Relaxed surfaces of SBrSc4C2 (R-3m)

Miller indices refer to the conventional cell with roughly a = 3.5 Å, c = 37.0 Å. A slab's termination, or an adsorbate's site, needn't be the most stable one. Unless it was free, the lattice is the bulk crystal's, which may come from another functional.

A (0001) slab (2 Br, 4 C, 2 S and 8 Sc atoms), relaxed in r2SCAN:
16
Lattice="3.4747 0 0 0 6.0184 0 0 0 27.2637" pbc="T T F"
Br 0 5.914 7.597
Sc 1.737 0.934 9.578
Sc 0 4.075 9.651
C 0 2.013 10.611
C 1.737 5.01 10.69
Sc 0 0.01 12.002
Sc 1.737 2.992 11.953
S 1.737 1.003 13.632
S 0 4.012 13.632
Sc 0 1.996 15.261
Sc 1.737 5.032 15.311
C 1.737 3.014 16.574
C 0 6.012 16.652
Sc 0 3.95 17.612
Sc 1.737 1.073 17.685
Br 0 2.111 19.666

A (01-18) slab (5 Br, 10 C, 5 S and 20 Sc atoms), relaxed in r2SCAN:
40
Lattice="3.4747 0 0 0 14.7395 0 0 0 25.683" pbc="T T F"
Br 1.737 5.776 7.348
Sc 0 3.268 7.638
S 1.737 13.107 7.58
C 1.737 1.983 7.858
Sc 0 11.132 7.881
Sc 0 0.253 8.005
C 1.737 9.567 8.007
Sc 0 8.136 8.113
Sc 1.737 1.698 10.072
Br 0 4.148 10.243
C 0 0.284 10.272
C 0 7.856 10.348
Sc 1.737 9.518 10.276
S 0 11.476 10.34
Sc 1.737 13.397 10.387
Sc 1.737 6.459 10.624
Sc 0 0.069 12.534
Br 1.737 2.455 12.842
Sc 0 7.87 12.764
S 1.737 9.825 12.842
C 1.737 13.409 12.817
C 1.737 6.241 12.866
Sc 0 11.779 12.919
Sc 0 4.84 13.149
Sc 1.737 13.191 15.059
Sc 1.737 6.252 15.296
S 0 8.173 15.343
C 0 11.793 15.335
Br 0 0.761 15.44
C 0 4.626 15.411
Sc 1.737 10.131 15.407
Sc 1.737 3.212 15.611
Sc 0 11.513 17.57
Sc 0 4.657 17.678
C 1.737 10.083 17.676
C 1.737 2.926 17.825
Sc 0 8.517 17.802
Sc 0 1.642 18.045
S 1.737 6.542 18.103
Br 1.737 13.873 18.335

A (01-12) slab (4 Br, 8 C, 4 S and 16 Sc atoms), relaxed in r2SCAN:
32
Lattice="3.4747 0 0 0 12.5254 0 0 0 28.4685" pbc="T T F"
Sc 0 3.649 7.597
C 1.737 2.632 8.352
Sc 0 1.189 9.228
Br 0 5.607 9.417
S 1.737 11.863 9.598
Sc 1.737 3.487 10.411
Sc 0 10.215 10.666
C 0 2.241 11.238
C 1.737 8.867 11.423
Sc 1.737 0.827 12.027
Sc 0 7.607 12.08
Br 1.737 5.304 12.668
S 0 11.563 12.755
Sc 0 3.011 13.385
Sc 1.737 9.742 13.505
C 1.737 1.84 14.191
C 0 8.275 14.278
Sc 0 0.373 14.964
Sc 1.737 7.104 15.084
S 1.737 11.078 15.713
Br 0 4.812 15.801
Sc 1.737 2.508 16.389
Sc 0 9.288 16.441
C 0 1.249 17.045
C 1.737 7.874 17.231
Sc 1.737 12.425 17.803
Sc 0 6.629 18.057
S 0 10.777 18.87
Br 1.737 4.508 19.051
Sc 1.737 8.927 19.24
C 0 7.483 20.117
Sc 1.737 6.467 20.872

A (0 1 -1 11) slab (10 Br, 20 C, 10 S and 40 Sc atoms), relaxed in r2SCAN:
80
Lattice="3.4747 0 0 0 33.1423 0 0 0 26.1258" pbc="T T F"
Br 0 14.306 7.266
Sc 1.737 16.257 8.115
Sc 0 32.844 8.145
C 1.737 1.09 8.27
C 0 17.742 8.313
Sc 0 2.664 8.407
S 1.737 4.613 8.408
Sc 1.737 19.245 8.425
S 0 21.231 8.464
Sc 0 6.381 9.124
C 1.737 8.088 9.228
Sc 0 9.397 9.183
Sc 1.737 22.982 9.181
Sc 1.737 25.997 9.228
C 0 24.692 9.283
Br 0 28.429 9.326
Br 1.737 11.791 9.399
Sc 0 14.162 10.183
C 1.737 15.602 10.288
Sc 1.737 30.705 10.283
C 0 32.151 10.281
Sc 1.737 0.658 10.503
Sc 0 17.26 10.49
S 0 2.577 10.888
S 1.737 19.177 10.925
Sc 1.737 4.452 11.253
Sc 0 21.048 11.313
C 0 6.066 11.381
Sc 1.737 7.492 11.375
C 1.737 22.663 11.442
Sc 0 24.094 11.429
Br 0 9.828 11.889
Br 1.737 26.456 11.919
Sc 1.737 12.133 12.441
C 0 13.553 12.413
Sc 0 28.714 12.514
C 1.737 30.137 12.468
Sc 1.737 15.187 12.587
Sc 0 31.76 12.643
S 1.737 0.542 13.063
S 0 17.113 13.063
Sc 0 2.466 13.483
Sc 1.737 19.04 13.539
Sc 0 5.513 13.612
C 1.737 4.09 13.658
C 0 20.673 13.713
Sc 1.737 22.093 13.684
Br 1.737 7.77 14.207
Br 0 24.399 14.237
Sc 0 10.133 14.696
C 1.737 11.563 14.684
C 0 28.161 14.745
Sc 0 13.178 14.812
Sc 1.737 26.735 14.751
Sc 1.737 29.774 14.873
S 1.737 15.049 15.2
S 0 31.649 15.238
Sc 1.737 0.426 15.623
Sc 0 16.966 15.636
C 0 2.075 15.845
Sc 1.737 3.522 15.843
C 1.737 18.625 15.838
Sc 0 20.064 15.943
Br 1.737 22.436 16.727
Br 0 5.797 16.8
C 0 9.535 16.843
Sc 1.737 8.229 16.898
Sc 1.737 11.244 16.945
Sc 0 24.83 16.943
C 1.737 26.138 16.898
Sc 0 27.845 17.001
S 0 12.995 17.662
Sc 1.737 14.981 17.701
S 1.737 29.613 17.717
Sc 0 31.562 17.719
C 0 16.485 17.812
C 1.737 33.136 17.856
Sc 0 1.383 17.98
Sc 1.737 17.969 18.011
Br 0 19.92 18.86

A (01-15) slab (4 Br, 8 C, 4 S and 16 Sc atoms), relaxed in r2SCAN with the first 12 atoms held:
32
Lattice="3.4747 0 0 1.7374 13.3422 0 0 0 25.9424" pbc="T T F"
C 1.737 12.334 10.894
Sc 3.475 10.722 11.323
S 1.737 8.818 11.633
Sc 3.475 6.913 11.943
C 1.737 5.301 12.371
Sc 3.475 3.974 12.915
Br 1.737 1.581 13.027
Sc 1.737 12.53 13.139
C 3.475 11.203 13.683
Sc 1.737 9.59 14.111
S 3.475 7.686 14.421
Sc 1.737 5.782 14.731
Br 1.737 3.03 6.466
Sc 3.475 1.283 7.57
C 1.737 0.034 8.229
S 3.475 9.881 8.639
Sc 1.737 11.808 8.668
Sc 1.737 8.007 9.277
C 3.475 6.522 9.719
Br 3.475 2.777 9.995
Sc 1.737 5.148 10.099
Sc 1.737 0.335 10.38
C 3.475 4.214 15.159
Sc 1.737 2.864 15.668
Sc 3.475 11.356 15.941
Br 3.475 0.39 16.153
C 1.737 9.996 16.335
Sc 3.475 8.504 16.773
Sc 3.475 4.763 17.361
S 1.737 6.655 17.432
C 1.737 3.137 17.881
Sc 3.475 2.01 18.456

A (0 1 -1 11) slab (5 Br, 10 C, 5 S and 20 Sc atoms), relaxed in r2SCAN with the first 13 atoms held:
40
Lattice="3.4747 0 0 1.7374 16.5712 0 0 0 25.4911" pbc="T T F"
S 3.475 2.546 10.818
Sc 1.737 4.443 11.167
Sc 1.737 7.538 11.24
C 3.475 6.105 11.306
Br 3.475 9.829 11.94
Sc 1.737 12.121 12.641
C 3.475 13.553 12.575
Sc 1.737 15.216 12.714
S 1.737 0.542 13.063
Sc 3.475 2.439 13.412
Sc 3.475 5.534 13.485
C 1.737 4.102 13.551
Br 1.737 7.826 14.185
Br 3.475 14.191 7.336
Sc 1.737 16.138 8.148
C 1.737 1.068 8.284
Sc 3.475 2.572 8.335
S 1.737 4.598 8.354
Sc 3.475 6.391 9.029
C 1.737 8.125 9.132
Sc 3.475 9.437 9.144
Br 1.737 11.792 9.503
Sc 3.475 14.109 10.319
C 1.737 15.549 10.352
Sc 1.737 0.631 10.482
Sc 3.475 10.148 14.804
C 1.737 11.578 14.831
Sc 3.475 13.202 14.964
S 1.737 15.09 15.289
Sc 1.737 0.446 15.624
C 3.475 2.101 15.801
Sc 1.737 3.549 15.756
Br 3.475 5.795 16.763
Sc 1.737 8.218 16.925
C 3.475 9.53 16.934
Sc 1.737 11.244 17.073
S 3.475 13.047 17.774
Sc 1.737 15.024 17.762
C 1.737 0.036 17.869
Sc 3.475 1.429 17.957

A (01-15) slab (8 Br, 16 C, 8 S and 32 Sc atoms), relaxed in r2SCAN:
64
Lattice="3.4747 0 0 0 26.6843 0 0 0 26.054" pbc="T T F"
Br 0 16.862 7.214
Sc 0 1.056 7.475
Sc 1.737 14.82 7.89
C 1.737 26.629 8.068
C 0 13.539 8.411
S 1.737 23.116 8.599
Sc 0 25.006 8.622
S 0 10.011 8.683
Sc 1.737 11.928 8.797
Sc 1.737 8.13 9.281
Sc 0 21.279 9.296
Br 0 2.846 9.645
C 0 6.618 9.657
C 1.737 19.797 9.751
Sc 1.737 5.241 10.003
Sc 0 18.423 10.091
Sc 1.737 0.249 10.272
Br 1.737 16.057 10.374
Sc 0 13.705 10.594
C 0 25.598 10.811
C 1.737 12.337 11.046
Sc 1.737 24.033 11.282
Sc 0 10.759 11.415
S 0 22.14 11.632
S 1.737 8.867 11.658
Sc 0 6.94 11.907
Sc 1.737 20.202 11.973
C 1.737 5.319 12.266
C 0 18.614 12.422
Sc 0 3.996 12.746
Br 1.737 1.636 12.752
Sc 1.737 17.315 12.981
Sc 0 25.874 13.073
Sc 1.737 12.508 13.308
Br 0 14.868 13.302
C 1.737 24.574 13.632
C 0 11.185 13.788
Sc 1.737 9.564 14.147
Sc 0 22.986 14.081
S 0 7.636 14.396
S 1.737 21.048 14.423
Sc 1.737 5.745 14.639
Sc 0 19.155 14.772
C 0 4.167 15.008
C 1.737 17.59 15.243
Sc 1.737 2.799 15.46
Br 0 0.447 15.68
Sc 0 16.255 15.782
Sc 1.737 24.765 15.963
Sc 0 11.262 16.051
C 0 23.391 16.303
C 1.737 9.885 16.397
Br 1.737 13.658 16.409
Sc 0 8.374 16.773
Sc 1.737 21.909 16.758
Sc 0 4.576 17.257
S 1.737 6.492 17.371
Sc 1.737 18.183 17.432
S 0 20.072 17.455
C 1.737 2.964 17.643
C 0 16.56 17.986
Sc 0 1.684 18.164
Sc 1.737 15.447 18.579
Br 1.737 26.326 18.84

A (10-11) slab (4 Br, 8 C, 4 S and 16 Sc atoms), relaxed in r2SCAN with the first 19 atoms held:
32
Lattice="3.4747 0 0 -1.7374 12.4043 0 0 0 30.5446" pbc="T T F"
Sc 1.737 11.086 11.906
Br 1.737 6.567 12.273
Sc 1.737 2.048 12.64
C 0 9.839 13.014
Sc 0 4.48 13.449
S 0 0.487 13.773
Sc 1.737 8.898 14.097
C 1.737 3.539 14.531
Sc 0 11.33 14.906
Br 0 6.81 15.272
Sc 0 2.291 15.639
C 1.737 10.082 16.013
Sc 1.737 4.723 16.448
S 1.737 0.73 16.772
Sc 0 9.141 17.096
C 0 3.782 17.531
Sc 1.737 11.573 17.905
Br 1.737 7.054 18.272
Sc 1.737 2.535 18.638
Sc 0 3.989 7.74
C 1.737 3.151 8.688
Sc 0 1.866 9.8
S 1.737 0.112 10.565
Sc 1.737 4.346 10.577
C 0 3.256 11.557
C 0 10.375 19.002
S 0 1.137 19.969
Sc 1.737 9.255 20.045
Sc 0 11.802 20.727
Br 0 7.513 21.569
C 1.737 10.597 21.876
Sc 0 9.772 22.844
